Relaxed structures: P-3m1 SrMg2Bi2(0001) on R-3m NaYS2(0001)

3 cells of SrMg2Bi2(0001) on 4 of NaYS2(0001), with [01-10] along [1-210]; the film is strained by −4.7% and −4.7% in the plane and +3.4% along its normal. The learned potential PET-MAD placed the film on the substrate, for up to three pairs of terminations. DFT then relaxed up to 6 Å on each side of the interface, with the rest of the substrate held and the rest of the film rigid, and the same atoms of each slab alone.

The interface (18 Bi, 18 Mg, 12 Na, 24 S, 9 Sr and 12 Y atoms), relaxed in r2SCAN+rVV10:
93
Lattice="-7.9174 0 0 3.9587 -6.8567 0 0 0 56" pbc="T T F"
Na -2.009 -3.445 6.508
Na -3.988 -0.017 6.508
S -3.95 -4.564 7.918
S -0.016 -4.58 7.857
S -1.995 -1.152 7.857
S -5.93 -1.136 7.918
Y -2.002 -5.727 9.435
Y 1.997 -5.706 9.369
Y -3.981 -2.298 9.435
Y 0.018 -2.277 9.369
S 0.021 -6.843 10.911
S -1.959 -3.414 10.911
S 1.956 -3.441 10.913
S -0.023 -0.012 10.913
Na -3.959 -4.571 12.688
Na 0 -4.571 12.688
Na -5.938 -1.143 12.688
Na -1.979 -1.143 12.688
S -1.979 -5.714 14.451
S 1.979 -5.714 14.451
S -3.959 -2.286 14.451
S 0 -2.286 14.451
Y -1.979 -3.428 15.966
Y 1.979 -3.428 15.966
Y -3.959 0 15.966
Y 0 0 15.966
S -3.959 -4.571 17.481
S 0 -4.571 17.481
S -5.938 -1.143 17.481
S -1.979 -1.143 17.481
Na -1.979 -5.714 19.243
Na 1.979 -5.714 19.243
Na -3.959 -2.286 19.243
Na 0 -2.286 19.243
S -3.958 -6.855 20.993
S -0.005 -6.835 21.022
S -5.93 -3.398 21.013
S -1.978 -3.406 21.023
Y -3.968 -4.583 22.527
Y 0.028 -4.53 22.529
Y -5.951 -1.122 22.525
Y -1.978 -1.112 22.509
S -1.961 -5.68 23.96
S 2 -5.709 24.017
S -3.987 -2.356 24.117
S -0.017 -2.143 24.082
Na -3.995 -0.005 25.334
Na -1.763 -3.455 25.652
Mg -0.339 -0.599 26.409
Mg -4.553 -2.97 26.862
Mg -0.341 -5.286 27.845
Bi -3.133 -5.288 27.86
Bi 0.82 -2.822 27.97
Bi -2.887 -0.826 27.976
Sr 2.301 -5.256 30.12
Sr -5.699 -0.734 30.117
Sr -1.748 -2.988 30.175
Bi -0.4 -5.276 32.221
Bi -4.359 -2.991 32.221
Bi -0.4 -0.705 32.221
Mg -3.04 -5.276 33.27
Mg 0.919 -2.99 33.27
Mg -3.04 -0.705 33.27
Mg -0.397 -5.277 35.204
Mg -4.356 -2.991 35.204
Mg -0.397 -0.706 35.204
Bi -3.037 -5.276 36.252
Bi 0.921 -2.991 36.252
Bi -3.037 -0.705 36.252
Sr 2.24 -5.277 38.34
Sr -1.718 -2.991 38.34
Sr -5.677 -0.705 38.34
Bi -0.4 -5.276 40.428
Bi -4.359 -2.991 40.428
Bi -0.4 -0.705 40.428
Mg -3.04 -5.276 41.477
Mg 0.919 -2.99 41.477
Mg -3.04 -0.705 41.477
Mg -0.397 -5.277 43.411
Mg -4.356 -2.991 43.411
Mg -0.397 -0.706 43.411
Bi -3.037 -5.276 44.459
Bi 0.921 -2.991 44.459
Bi -3.037 -0.705 44.459
Sr 2.245 -5.278 46.562
Sr -1.714 -2.993 46.562
Sr -5.673 -0.707 46.562
Bi -0.399 -5.282 48.746
Bi -4.358 -2.996 48.746
Bi -0.399 -0.711 48.746
Mg -3.04 -5.279 49.524
Mg 0.919 -2.994 49.524
Mg -3.04 -0.708 49.524

The strained slab of P-3m1 SrMg2Bi2(0001) alone (18 Bi, 18 Mg and 9 Sr atoms), relaxed in r2SCAN+rVV10:
45
Lattice="-7.9174 0 0 3.9587 -6.8567 0 0 0 35.84" pbc="T T F"
Mg -0.38 -5.232 6.734
Mg -4.34 -2.944 6.733
Mg -0.383 -0.659 6.734
Bi -3.018 -5.231 7.515
Bi 0.939 -2.945 7.515
Bi -3.019 -0.661 7.522
Sr 2.261 -5.233 9.704
Sr -1.697 -2.949 9.705
Sr -5.657 -0.663 9.706
Bi -0.379 -5.233 11.804
Bi -4.337 -2.948 11.804
Bi -0.379 -0.662 11.804
Mg -3.018 -5.233 12.852
Mg 0.94 -2.947 12.852
Mg -3.018 -0.662 12.852
Mg -0.376 -5.233 14.787
Mg -4.334 -2.948 14.787
Mg -0.376 -0.662 14.787
Bi -3.016 -5.233 15.834
Bi 0.943 -2.947 15.834
Bi -3.016 -0.662 15.834
Sr 2.262 -5.233 17.923
Sr -1.697 -2.948 17.923
Sr -5.655 -0.662 17.923
Bi -0.379 -5.233 20.011
Bi -4.337 -2.948 20.011
Bi -0.379 -0.662 20.011
Mg -3.018 -5.233 21.059
Mg 0.94 -2.947 21.059
Mg -3.018 -0.662 21.059
Mg -0.376 -5.233 22.994
Mg -4.334 -2.948 22.994
Mg -0.376 -0.662 22.994
Bi -3.016 -5.233 24.041
Bi 0.943 -2.947 24.041
Bi -3.016 -0.662 24.041
Sr 2.266 -5.235 26.144
Sr -1.692 -2.949 26.144
Sr -5.651 -0.664 26.144
Bi -0.377 -5.238 28.329
Bi -4.336 -2.953 28.329
Bi -0.377 -0.667 28.329
Mg -3.018 -5.236 29.107
Mg 0.941 -2.95 29.107
Mg -3.018 -0.665 29.107
